Relaxed crystal structures

GeSi11C12 (P31m), relaxed in r2SCAN:
{"group": "P31m", "cell": {"a": 5.351, "c": 10.121}, "sites": [["Ge", "1a", 0, 0, 0.0002], ["Si", "2b", "1/3", "2/3", -0.0006], ["C", "1a", 0, 0, 0.194], ["C", "2b", "1/3", "2/3", 0.1872], ["Si", "3c", 0.3344, 0, 0.2513], ["C", "3c", 0.334, 0, 0.4386], ["Si", "1a", 0, 0, 0.5002], ["Si", "2b", "1/3", "2/3", 0.4999], ["C", "1a", 0, 0, 0.6881], ["C", "2b", "1/3", "2/3", 0.686], ["Si", "3c", 0.6646, 0, 0.7487], ["C", "3c", 0.6554, 0, 0.9356]]}
